Relaxed structures from a DFT study of interstitial F next to interstitial O in Si (Fd-3m)

They can include metastable forms and reference structures, such as a clean host or a free molecule. Learned potentials proposed many of the starting structures, and made any amorphous part.

A periodic cell (FOSi256, charge +1), relaxed in HSE06:
258
Lattice="-10.8781 10.8781 10.8781 10.8781 -10.8781 10.8781 10.8781 10.8781 -10.8781" pbc="T T T"
Si 10.874 10.877 -10.873
Si 9.514 9.516 -9.515
Si 10.873 8.157 -8.157
Si 8.157 10.877 -8.157
Si 9.515 6.797 -6.797
Si 14.949 6.802 -6.803
Si 6.798 9.518 -6.798
Si 12.233 9.52 -6.8
Si 10.876 5.439 -5.44
Si 8.157 8.158 -5.438
Si 13.592 8.158 -5.443
Si 5.438 10.877 -5.44
Si 10.874 10.878 -5.441
Si 4.073 4.107 -4.06
Si 9.521 4.082 -4.076
Si 6.8 6.796 -4.08
Si 12.235 6.799 -4.083
Si 4.083 9.519 -4.076
Si 9.517 9.52 -4.079
Si 6.792 12.241 -4.084
Si 13.592 5.396 -2.767
Si 5.436 2.726 -2.714
Si 10.88 2.717 -2.718
Si 8.16 5.441 -2.718
Si 2.717 5.457 -2.703
Si 5.443 8.157 -2.718
Si 10.877 8.162 -2.718
Si 2.719 10.877 -2.72
Si 8.146 10.877 -2.729
Si 5.426 13.597 -2.729
Si 2.721 16.284 -2.683
Si 4.081 1.366 -1.353
Si 14.957 1.358 -1.36
Si 20.394 1.356 -1.354
Si 1.363 4.082 -1.354
Si 6.799 4.085 -1.356
Si 12.241 4.076 -1.362
Si 17.686 4.067 -1.367
Si 14.987 6.72 -1.445
Si 9.523 6.801 -1.357
Si 1.361 9.518 -1.36
Si 6.803 9.517 -1.355
Si 4.075 12.236 -1.361
Si 9.497 12.253 -1.378
Si 6.774 14.967 -1.377
Si 1.353 20.395 -1.353
Si 9.539 1.364 -1.337
Si 4.083 6.808 -1.349
Si 1.356 14.936 -1.337
Si 4.072 17.672 -1.346
Si 13.626 8.047 -0.11
Si 5.437 0.007 0.006
Si 10.892 0.001 0.013
Si 16.314 0.001 0.003
Si 2.72 2.723 0.005
Si 8.159 2.722 0.002
Si 13.599 2.718 -0.001
Si 19.039 2.714 0.003
Si 0.005 5.437 0.003
Si 5.442 5.444 0.005
Si 10.881 5.438 -0.001
Si 16.326 5.421 -0.01
Si 2.718 8.161 0.003
Si 8.167 8.159 0.007
Si 0.001 10.876 -0.001
Si 5.435 10.875 -0.004
Si 10.849 10.854 -0.032
Si 2.718 13.583 0.013
Si 8.124 13.612 -0.017
Si -0.003 16.316 0.002
Si 5.429 16.318 0.008
Si 2.712 19.038 0.006
Si 12.264 6.789 1.348
Si 9.521 -1.353 1.364
Si 14.959 -1.36 1.359
Si 4.054 -1.335 1.359
Si 1.352 1.368 1.36
Si 6.799 1.365 1.362
Si 12.247 1.362 1.367
Si 17.677 1.357 1.361
Si -1.356 4.075 1.358
Si 4.081 4.083 1.363
Si 9.52 4.081 1.359
Si 14.963 4.073 1.356
Si 1.362 6.798 1.361
Si 6.804 6.802 1.365
Si -1.354 9.512 1.356
Si 4.079 9.516 1.359
Si 9.516 9.526 1.383
Si 1.357 12.229 1.367
Si 6.786 12.242 1.353
Si 4.072 14.954 1.364
Si 1.354 17.676 1.362
Si 5.401 -2.682 2.723
Si 10.881 -2.712 2.719
Si 16.317 -2.719 2.719
Si 2.704 0.015 2.723
Si 8.158 0.006 2.719
Si 13.608 0.001 2.719
Si -0.003 2.722 2.722
Si 5.44 2.724 2.721
Si 10.877 2.72 2.718
Si 16.32 2.717 2.72
Si -2.71 5.429 2.719
Si 2.72 5.44 2.721
Si 8.163 5.44 2.722
Si 13.602 5.426 2.72
Si 0.002 8.155 2.72
Si 5.438 8.158 2.719
Si 10.903 8.152 2.713
Si -2.707 10.873 2.72
Si 2.718 10.867 2.719
Si 8.142 10.887 2.72
Si -0.001 13.598 2.718
Si 5.431 13.595 2.719
Si -2.721 16.312 2.722
Si 2.714 16.317 2.719
Si 9.516 -4.066 4.074
Si 14.959 -4.075 4.082
Si 6.796 -1.352 4.075
Si 12.252 -1.359 4.072
Si -1.362 1.36 4.078
Si 4.077 1.365 4.078
Si 9.519 1.362 4.078
Si 14.96 1.36 4.081
Si -4.078 4.077 4.078
Si 1.359 4.081 4.078
Si 6.801 4.082 4.081
Si 12.236 4.075 4.08
Si -1.358 6.797 4.078
Si 4.08 6.799 4.08
Si 9.529 6.798 4.078
Si 14.959 6.787 4.078
Si -4.068 9.517 4.078
Si 1.359 9.515 4.081
Si 6.795 9.516 4.082
Si -1.356 12.24 4.08
Si 4.078 12.224 4.072
Si -4.079 14.946 4.078
Si 1.357 14.956 4.078
Si 6.785 14.96 4.074
Si 12.171 9.377 4.284
Si 10.871 -5.428 5.444
Si 8.162 -2.711 5.43
Si 13.601 -2.717 5.441
Si 5.439 0.006 5.435
Si 10.896 0.004 5.421
Si -2.721 2.719 5.438
Si 2.719 2.723 5.437
Si 8.158 2.721 5.438
Si 13.596 2.717 5.437
Si -5.436 5.435 5.441
Si 0.001 5.44 5.438
Si 5.44 5.44 5.44
Si 10.88 5.432 5.444
Si -2.716 8.155 5.441
Si 2.721 8.159 5.438
Si 8.161 8.159 5.435
Si 0.002 10.88 5.437
Si 5.436 10.874 5.441
Si -2.713 13.595 5.444
Si 2.715 13.579 5.421
Si 8.147 13.604 5.444
Si 5.43 16.313 5.43
Si 13.628 8.072 5.542
Si -5.353 10.847 5.542
Si 10.84 10.905 5.479
Si 9.519 -6.799 6.798
Si 6.81 -4.091 6.774
Si 12.24 -4.073 6.801
Si 4.085 -1.366 6.785
Si 9.546 -1.359 6.77
Si 1.359 1.36 6.792
Si 6.798 1.362 6.795
Si 12.24 1.359 6.798
Si -1.364 4.083 6.794
Si 4.078 4.08 6.799
Si 9.516 4.076 6.802
Si 14.949 4.079 6.795
Si -4.081 6.8 6.799
Si 1.356 6.805 6.794
Si 6.801 6.798 6.798
Si -6.787 9.506 6.845
Si -1.36 9.526 6.795
Si 4.078 9.514 6.802
Si 9.49 9.524 6.819
Si 1.36 12.236 6.798
Si 6.792 12.235 6.801
Si 4.078 14.929 6.77
Si 12.229 6.746 6.857
Si -4.027 12.246 6.857
Si 5.454 -2.735 8.125
Si 2.724 -0.005 8.14
Si 8.202 0.005 8.112
Si -0.002 2.722 8.148
Si 2.72 5.452 8.149
Si 0 8.171 8.149
Si 10.871 -8.152 8.171
Si 8.16 -5.441 8.155
Si 10.88 -2.716 8.155
Si 5.435 2.72 8.16
Si 10.88 2.717 8.16
Si -2.723 5.442 8.156
Si 8.157 5.437 8.16
Si -5.427 8.146 8.188
Si 5.44 8.154 8.16
Si 10.872 8.161 8.164
Si -8.159 10.878 8.176
Si -2.687 10.876 8.195
Si 2.72 10.878 8.158
Si 8.14 10.881 8.176
Si 5.435 13.595 8.155
Si 6.877 -1.39 9.433
Si 9.53 -4.089 9.512
Si 1.387 -1.369 9.509
Si 4.088 1.332 9.509
Si 9.521 1.357 9.516
Si 1.344 4.101 9.5
Si 6.797 4.075 9.521
Si -1.369 6.823 9.501
Si 4.08 6.794 9.523
Si 9.512 6.798 9.522
Si -4.074 9.525 9.532
Si 1.361 9.522 9.517
Si 6.789 9.514 9.529
Si 5.551 -0.029 10.768
Si 2.743 2.749 10.846
Si 8.176 -2.729 10.868
Si 8.159 2.716 10.877
Si 5.438 5.43 10.885
Si -0.015 5.473 10.861
Si -2.721 8.168 10.886
Si 2.722 8.162 10.874
Si 8.153 8.155 10.883
Si 4.259 -1.54 11.975
Si 1.003 1.716 12.012
Si 6.82 -4.101 12.224
Si 6.809 1.333 12.226
Si 9.516 4.078 12.238
Si -1.519 4.238 12.181
Si 1.355 6.811 12.231
Si 6.796 6.794 12.243
Si -4.137 6.856 12.234
Si 4.071 4.081 12.261
O 3.198 -0.48 12.67
Si 5.465 -2.746 13.592
F 1.641 1.079 13.585
Si 5.445 2.694 13.591
Si -0.225 2.944 13.572
Si -2.809 5.528 13.611
Si 2.71 5.456 13.598
Si 2.781 -0.062 14.16
Si -1.382 1.384 14.938
Si 1.335 4.101 14.938
Si 4.22 1.426 15.162
Si 5.438 5.436 16.313
Si 2.692 2.757 16.357
Si 1.355 1.364 17.702

A periodic cell (FOSi256, charge -1), relaxed in HSE06:
258
Lattice="-10.8781 10.8781 10.8781 10.8781 -10.8781 10.8781 10.8781 10.8781 -10.8781" pbc="T T T"
Si 9.519 9.516 -9.514
Si 10.878 8.157 -8.155
Si 8.159 10.877 -8.155
Si 9.515 6.796 -6.798
Si 14.953 6.8 -6.8
Si 5.439 5.441 -5.435
Si 8.152 8.16 -5.445
Si 13.597 8.157 -5.436
Si 5.44 10.88 -5.438
Si 6.799 6.8 -4.079
Si 12.234 6.793 -4.083
Si 4.081 9.522 -4.078
Si 9.509 9.516 -4.089
Si 6.801 12.238 -4.078
Si 4.082 4.139 -4.016
Si 13.599 5.401 -2.756
Si 10.876 2.721 -2.717
Si 8.157 5.438 -2.718
Si 2.718 5.479 -2.677
Si 5.44 8.163 -2.717
Si 10.867 8.161 -2.735
Si 2.721 10.881 -2.719
Si 8.162 10.88 -2.719
Si 5.439 13.606 -2.727
Si 4.081 1.358 -1.36
Si 14.951 1.358 -1.358
Si 6.798 4.075 -1.36
Si 12.235 4.083 -1.358
Si 17.689 4.053 -1.37
Si 14.989 6.716 -1.415
Si 9.518 6.801 -1.364
Si 1.361 9.524 -1.358
Si 6.802 9.521 -1.36
Si 12.238 9.48 -1.364
Si 4.082 12.245 -1.364
Si 1.361 14.96 -1.361
Si 20.392 1.353 -1.345
Si 1.367 4.084 -1.345
Si 4.083 6.825 -1.333
Si 13.604 8.025 -0.091
Si 10.877 0.001 -0.002
Si 16.301 0.002 0.016
Si 2.726 2.715 0.004
Si 8.156 2.717 0.002
Si 13.596 2.721 0
Si 19.041 2.709 0.009
Si 0.011 5.434 0.009
Si 5.44 5.438 0.003
Si 10.871 5.444 0.008
Si 16.347 5.405 -0.011
Si 2.718 8.174 0.016
Si 8.158 8.158 0
Si 5.44 10.884 -0.003
Si 2.719 13.599 -0.002
Si 0.002 16.319 0.002
Si 0.004 21.749 0.004
Si 14.946 -1.362 1.363
Si 1.374 1.345 1.361
Si 6.797 1.358 1.36
Si 12.237 1.361 1.358
Si 17.673 1.358 1.368
Si -1.328 4.047 1.363
Si 4.081 4.079 1.364
Si 9.514 4.078 1.358
Si 14.961 4.078 1.357
Si 1.361 6.802 1.368
Si 6.801 6.798 1.36
Si 12.244 6.79 1.367
Si -1.359 9.514 1.357
Si 4.082 9.53 1.363
Si 9.511 9.525 1.36
Si 1.358 12.238 1.358
Si 6.8 12.241 1.358
Si -1.359 14.961 1.358
Si 4.078 14.959 1.357
Si 1.361 17.679 1.36
Si 5.437 -2.717 2.72
Si 10.877 -2.718 2.716
Si 2.728 -0.008 2.724
Si 8.159 0.001 2.718
Si 13.598 0.003 2.719
Si 0.021 2.698 2.722
Si 5.441 2.719 2.723
Si 10.881 2.724 2.717
Si 16.317 2.722 2.725
Si -2.673 5.392 2.72
Si 2.72 5.439 2.723
Si 8.161 5.442 2.723
Si 13.608 5.44 2.725
Si -0.003 8.158 2.725
Si 5.44 8.162 2.715
Si 10.883 8.183 2.724
Si -2.721 10.867 2.725
Si 2.716 10.878 2.719
Si 8.155 10.882 2.725
Si -0.005 13.595 2.717
Si 5.437 13.598 2.716
Si -2.723 16.314 2.723
Si 2.718 16.316 2.718
Si 9.512 -4.07 4.077
Si 14.958 -4.078 4.08
Si 1.359 -1.361 4.084
Si 6.797 -1.356 4.078
Si 12.245 -1.36 4.071
Si 17.671 -1.361 4.075
Si -1.358 1.359 4.083
Si 4.08 1.36 4.084
Si 9.523 1.363 4.074
Si 14.957 1.362 4.082
Si -4.08 4.085 4.083
Si 1.36 4.078 4.083
Si 6.801 4.082 4.08
Si 12.243 4.081 4.078
Si -1.365 6.799 4.083
Si 4.08 6.805 4.075
Si 9.527 6.806 4.075
Si 1.358 9.519 4.082
Si 6.798 9.517 4.08
Si -1.362 12.232 4.078
Si 4.079 12.231 4.071
Si 9.494 12.258 4.092
Si 1.356 14.953 4.074
Si 6.79 14.963 4.077
Si 12.093 9.549 4.225
Si 10.868 -5.42 5.448
Si 8.159 -2.715 5.435
Si 13.603 -2.716 5.438
Si 0 0.001 5.443
Si 5.441 0 5.442
Si 10.894 0.004 5.423
Si -2.721 2.722 5.441
Si 2.718 2.719 5.443
Si 8.163 2.72 5.436
Si 13.598 2.723 5.442
Si -0.003 5.44 5.441
Si 5.437 5.446 5.433
Si 10.884 5.443 5.437
Si -2.748 8.175 5.415
Si 2.717 8.157 5.44
Si 8.157 8.158 5.443
Si -0.003 10.877 5.442
Si 5.435 10.872 5.438
Si -2.724 13.592 5.437
Si 2.715 13.581 5.423
Si 8.139 13.607 5.448
Si -0.001 16.312 5.436
Si 5.434 16.316 5.435
Si 10.771 10.914 5.543
Si 9.516 -6.796 6.802
Si 6.803 -4.084 6.79
Si 12.245 -4.07 6.802
Si 4.081 -1.361 6.801
Si 9.544 -1.358 6.773
Si 1.369 1.35 6.808
Si 6.804 1.364 6.795
Si 12.239 1.363 6.8
Si -1.356 4.075 6.804
Si 4.081 4.088 6.789
Si 9.521 4.083 6.797
Si 14.962 4.092 6.787
Si -4.084 6.803 6.786
Si 1.359 6.796 6.8
Si 6.797 6.798 6.799
Si 12.253 6.804 6.787
Si -1.373 9.513 6.787
Si 4.076 9.516 6.8
Si -4.085 12.223 6.787
Si 1.357 12.236 6.8
Si 6.789 12.231 6.802
Si 4.077 14.931 6.773
Si -1.364 14.954 6.797
Si 9.459 9.515 6.862
Si 5.449 -2.73 8.149
Si 8.196 -0.001 8.122
Si 5.436 2.73 8.143
Si -5.444 8.163 8.148
Si 10.865 -8.146 8.186
Si 8.16 -5.441 8.159
Si 10.889 -2.714 8.153
Si 2.728 -0.008 8.171
Si 0.006 2.713 8.165
Si 10.876 2.722 8.161
Si -2.723 5.443 8.151
Si 2.717 5.435 8.159
Si 8.16 5.44 8.16
Si 13.597 5.44 8.155
Si -0.008 8.158 8.151
Si 5.435 8.157 8.161
Si 10.882 8.156 8.157
Si -8.161 10.881 8.16
Si -2.721 10.878 8.155
Si 2.716 10.876 8.159
Si 8.119 10.88 8.201
Si -5.437 13.593 8.157
Si 5.433 13.587 8.153
Si 9.545 -4.091 9.508
Si 6.881 -1.392 9.463
Si -1.352 1.35 9.528
Si 4.117 1.359 9.514
Si 9.515 1.362 9.52
Si -4.077 4.081 9.515
Si 1.369 4.071 9.528
Si 6.797 4.079 9.514
Si -6.798 6.8 9.513
Si -1.361 6.796 9.515
Si 4.076 6.796 9.518
Si 9.522 6.799 9.518
Si -9.517 9.516 9.518
Si -4.081 9.517 9.513
Si 1.353 9.516 9.514
Si 6.773 9.514 9.545
Si -1.363 12.237 9.517
Si 5.573 -0.007 10.787
Si 8.193 -2.75 10.868
Si 0.009 -0.009 10.889
Si 10.876 0.001 10.878
Si -2.716 2.721 10.877
Si 2.728 2.71 10.889
Si 8.153 2.726 10.886
Si -5.439 5.441 10.874
Si -0.002 5.435 10.877
Si 5.439 5.439 10.878
Si -8.156 8.157 10.877
Si -2.721 8.159 10.874
Si 2.713 8.157 10.875
Si 8.159 8.157 10.881
Si -5.438 10.875 10.877
F 2.916 -0.197 11.31
Si 4.119 -1.399 11.975
Si 6.878 -4.159 12.219
Si 6.808 1.353 12.246
Si -1.378 4.097 12.244
Si 4.073 4.087 12.238
Si -4.087 6.806 12.236
Si 1.356 6.797 12.236
Si 6.799 6.797 12.238
Si -6.797 9.516 12.237
Si -1.362 9.519 12.235
Si 1.341 1.378 12.275
Si 5.487 -2.768 13.437
O 3.625 -0.905 13.468
Si -0.028 2.747 13.607
Si 5.414 2.715 13.602
Si 2.715 5.443 13.603
Si -2.733 5.452 13.597
Si 5.436 8.157 13.594
Si 2.514 0.205 13.947
Si 4.109 -4.033 14.893
Si 6.752 -1.39 14.893
Si 1.34 4.103 14.97
Si 6.791 4.07 14.953
Si 4.048 1.504 15.104
Si 5.422 -5.411 16.293
Si 2.718 -2.705 16.294
Si 5.424 0.001 16.294
Si 2.684 2.827 16.421
Si 4.072 -1.352 17.667
Si 1.34 1.38 17.712

A periodic cell (FOSi256, charge +1), relaxed in DD-r2SCAN (8.5% exact exchange):
258
Lattice="-10.8755 10.8755 10.8755 10.8755 -10.8755 10.8755 10.8755 10.8755 -10.8755" pbc="T T T"
Si 10.872 10.874 -10.871
Si 9.512 9.513 -9.514
Si 10.871 8.155 -8.155
Si 8.155 10.874 -8.156
Si 9.513 6.794 -6.796
Si 14.945 6.8 -6.802
Si 6.797 9.515 -6.797
Si 12.23 9.517 -6.799
Si 10.874 5.438 -5.439
Si 8.155 8.155 -5.438
Si 13.589 8.156 -5.442
Si 5.438 10.873 -5.439
Si 10.872 10.875 -5.44
Si 4.072 4.105 -4.061
Si 9.52 4.08 -4.076
Si 6.798 6.794 -4.08
Si 12.233 6.797 -4.082
Si 4.082 9.516 -4.075
Si 9.515 9.517 -4.079
Si 6.791 12.238 -4.083
Si 13.589 5.394 -2.766
Si 5.435 2.725 -2.714
Si 10.878 2.716 -2.718
Si 8.158 5.439 -2.718
Si 2.716 5.454 -2.703
Si 5.442 8.154 -2.718
Si 10.875 8.16 -2.718
Si 2.719 10.874 -2.72
Si 8.145 10.874 -2.727
Si 5.425 13.593 -2.729
Si 2.721 16.28 -2.683
Si 4.08 1.366 -1.353
Si 20.389 1.355 -1.354
Si 1.363 4.08 -1.354
Si 6.798 4.084 -1.356
Si 12.238 4.074 -1.363
Si 17.682 4.066 -1.367
Si 14.984 6.718 -1.445
Si 4.082 6.805 -1.35
Si 9.521 6.799 -1.357
Si 1.361 9.515 -1.361
Si 6.802 9.514 -1.355
Si 4.075 12.233 -1.361
Si 9.496 12.249 -1.376
Si 6.773 14.963 -1.378
Si 1.353 20.389 -1.353
Si 9.537 1.363 -1.338
Si 1.356 14.932 -1.338
Si 4.071 17.667 -1.346
Si 13.623 8.044 -0.11
Si 5.436 0.006 0.005
Si 10.89 0 0.012
Si 16.311 0 0.002
Si 2.719 2.722 0.005
Si 8.158 2.721 0.001
Si 13.596 2.717 -0.002
Si 19.034 2.713 0.002
Si 0.005 5.435 0.002
Si 5.441 5.442 0.004
Si 10.879 5.437 -0.001
Si 16.323 5.42 -0.011
Si 2.718 8.158 0.002
Si 8.166 8.157 0.007
Si 0.002 10.873 -0.002
Si 5.434 10.872 -0.005
Si 10.85 10.853 -0.028
Si 2.718 13.579 0.012
Si 8.122 13.609 -0.018
Si -0.003 16.312 0.001
Si 5.427 16.314 0.008
Si 2.712 19.033 0.005
Si 12.262 6.787 1.347
Si 9.519 -1.353 1.363
Si 14.956 -1.36 1.358
Si 4.054 -1.335 1.358
Si 1.351 1.367 1.36
Si 6.798 1.365 1.361
Si 12.244 1.361 1.366
Si 17.673 1.357 1.36
Si -1.356 4.075 1.357
Si 4.081 4.082 1.362
Si 9.518 4.08 1.359
Si 14.96 4.071 1.355
Si 1.362 6.796 1.36
Si 6.802 6.8 1.365
Si -1.353 9.509 1.355
Si 4.078 9.513 1.358
Si 9.516 9.523 1.382
Si 1.357 12.225 1.366
Si 6.785 12.238 1.352
Si 4.071 14.95 1.363
Si 1.354 17.671 1.361
Si 5.4 -2.682 2.722
Si 10.879 -2.712 2.718
Si 16.313 -2.719 2.718
Si 2.704 0.015 2.721
Si 8.157 0.005 2.718
Si 13.605 0.001 2.717
Si -0.003 2.721 2.72
Si 5.439 2.723 2.72
Si 10.875 2.719 2.716
Si 16.316 2.716 2.719
Si -2.711 5.429 2.717
Si 2.72 5.438 2.72
Si 8.162 5.439 2.72
Si 13.599 5.425 2.719
Si 0.002 8.153 2.719
Si 5.437 8.156 2.718
Si 10.902 8.151 2.711
Si -2.707 10.87 2.719
Si 2.717 10.864 2.717
Si 8.141 10.884 2.719
Si -0.001 13.594 2.716
Si 5.43 13.591 2.718
Si -2.721 16.307 2.72
Si 2.713 16.312 2.718
Si 9.513 -4.065 4.073
Si 14.956 -4.075 4.08
Si 6.794 -1.352 4.074
Si 12.249 -1.359 4.07
Si -1.361 1.359 4.077
Si 4.077 1.364 4.077
Si 9.517 1.361 4.077
Si 14.957 1.359 4.079
Si -4.076 4.076 4.076
Si 1.359 4.08 4.077
Si 6.799 4.081 4.079
Si 12.233 4.073 4.078
Si -1.358 6.795 4.076
Si 4.079 6.797 4.079
Si 9.528 6.797 4.076
Si 14.955 6.785 4.076
Si -4.067 9.514 4.076
Si 1.359 9.512 4.079
Si 6.794 9.514 4.08
Si -1.355 12.236 4.078
Si 4.077 12.22 4.07
Si 1.357 14.952 4.077
Si 6.784 14.956 4.073
Si 12.174 9.375 4.279
Si 10.869 -5.427 5.442
Si 8.16 -2.71 5.428
Si 13.599 -2.717 5.44
Si 5.438 0.005 5.433
Si 10.893 0.003 5.419
Si -2.72 2.717 5.436
Si 2.719 2.722 5.436
Si 8.156 2.72 5.436
Si 13.593 2.716 5.435
Si -5.434 5.434 5.439
Si 0.001 5.438 5.436
Si 5.439 5.439 5.438
Si 10.878 5.43 5.442
Si -2.716 8.152 5.439
Si 2.72 8.156 5.437
Si 8.16 8.157 5.433
Si 0.002 10.876 5.435
Si 5.435 10.871 5.44
Si -2.712 13.591 5.442
Si 2.715 13.576 5.419
Si 8.145 13.6 5.442
Si 5.429 16.309 5.428
Si 13.625 8.07 5.54
Si -5.352 10.844 5.54
Si 10.84 10.901 5.475
Si 6.809 -4.091 6.772
Si 12.237 -4.073 6.798
Si 4.084 -1.366 6.784
Si 9.544 -1.359 6.768
Si 1.359 1.359 6.791
Si 6.797 1.361 6.793
Si 12.237 1.358 6.796
Si -1.363 4.081 6.792
Si 4.077 4.079 6.797
Si 9.514 4.074 6.8
Si 14.946 4.077 6.792
Si -4.08 6.798 6.797
Si 1.356 6.802 6.793
Si 6.8 6.796 6.796
Si -6.784 9.503 6.843
Si -1.359 9.523 6.792
Si 4.078 9.511 6.8
Si 9.489 9.522 6.815
Si 1.36 12.232 6.796
Si 6.791 12.232 6.798
Si 4.077 14.926 6.768
Si 12.227 6.744 6.855
Si -4.026 12.243 6.855
Si 5.454 -2.735 8.122
Si 2.723 -0.005 8.139
Si 8.2 0.005 8.109
Si -0.002 2.72 8.146
Si 2.719 5.449 8.148
Si 0.001 8.169 8.147
Si 10.869 -8.151 8.168
Si 8.158 -5.44 8.152
Si 10.878 -2.716 8.153
Si 5.434 2.719 8.158
Si 10.878 2.716 8.157
Si -2.722 5.44 8.153
Si 8.155 5.436 8.158
Si -5.425 8.143 8.185
Si 5.439 8.152 8.158
Si 10.869 8.159 8.161
Si -8.157 10.875 8.173
Si -2.686 10.873 8.192
Si 2.72 10.875 8.155
Si 8.14 10.877 8.172
Si 5.434 13.591 8.153
Si 6.876 -1.39 9.431
Si 9.528 -4.088 9.509
Si 1.387 -1.368 9.507
Si 4.086 1.331 9.507
Si 9.519 1.356 9.513
Si 1.345 4.098 9.499
Si 6.795 4.073 9.518
Si -1.369 6.821 9.498
Si 4.079 6.792 9.52
Si 9.51 6.796 9.519
Si -4.073 9.523 9.529
Si 1.361 9.519 9.514
Si 6.789 9.512 9.525
Si 4.078 12.233 9.515
Si 5.549 -0.029 10.765
Si 2.741 2.744 10.848
Si 8.174 -2.729 10.865
Si 8.157 2.715 10.874
Si 5.437 5.427 10.882
Si -0.015 5.472 10.858
Si -2.721 8.166 10.883
Si 2.722 8.16 10.871
Si 8.152 8.152 10.88
Si 4.252 -1.534 11.97
Si 1.007 1.711 12.016
Si 6.815 -4.097 12.221
Si 6.807 1.331 12.222
Si 9.514 4.076 12.234
Si -1.518 4.237 12.177
Si 1.355 6.808 12.227
Si 6.794 6.791 12.24
Si -4.135 6.853 12.231
Si 4.07 4.078 12.258
O 3.188 -0.47 12.654
Si 5.459 -2.741 13.587
F 1.639 1.078 13.587
Si 5.443 2.692 13.587
Si -0.226 2.944 13.565
Si -2.808 5.526 13.607
Si 2.709 5.453 13.595
Si 2.78 -0.062 14.15
Si -1.38 1.384 14.933
Si 1.334 4.098 14.933
Si 6.797 4.066 14.952
Si 4.219 1.42 15.154
Si 5.437 5.434 16.309
Si 2.692 2.754 16.35
Si 1.356 1.363 17.697
Si -1.359 4.077 17.671
